Relaxed surfaces of Y7In3O2 (I4/mmm)

Miller indices refer to the conventional cell with roughly a = 4.8 Å, c = 25.6 Å. A slab's termination, or an adsorbate's site, needn't be the most stable one. Unless it was free, the lattice is the bulk crystal's, which may come from another functional.

A (001) slab (3 In, 2 O and 7 Y atoms), relaxed in RPBE:
12
Lattice="4.7618 0 0 0 4.7618 0 0 0 25.6255" pbc="T T F"
Y 0 0 7.859
In 2.381 2.381 8.068
O 0 0 10.316
Y 2.381 0 10.342
Y 0 2.381 10.342
Y 0 0 12.813
In 2.381 2.381 12.813
O 0 0 15.31
Y 2.381 0 15.283
Y 0 2.381 15.283
In 2.381 2.381 17.558
Y 0 0 17.766

A (001) slab with N added as an adsorbate (6 In, 1 N, 4 O and 14 Y atoms), relaxed in RPBE with the first 14 atoms held:
25
Lattice="4.7618 4.7618 0 -4.7618 4.7618 0 0 0 25.6255" pbc="T T F"
Y 0 0 6.609
Y 0 4.762 6.609
In -2.381 2.381 6.818
In 2.381 2.381 6.818
O 0 0 9.066
Y 0 2.381 9.092
Y -2.381 4.762 9.092
O 0 4.762 9.066
Y 2.381 4.762 9.092
Y 0 7.143 9.092
Y 0 0 11.563
In -2.381 2.381 11.563
In 2.381 2.381 11.563
Y 0 4.762 11.563
Y -2.381 4.762 13.991
Y 2.381 4.762 13.991
O 0 0.014 14.078
Y 0 2.381 14.105
O 0 4.748 14.077
Y 0 7.143 14.068
N 0 2.383 16.4
In -2.207 7.145 16.353
In 2.207 7.145 16.353
Y 0 0.211 16.627
Y 0 4.556 16.627
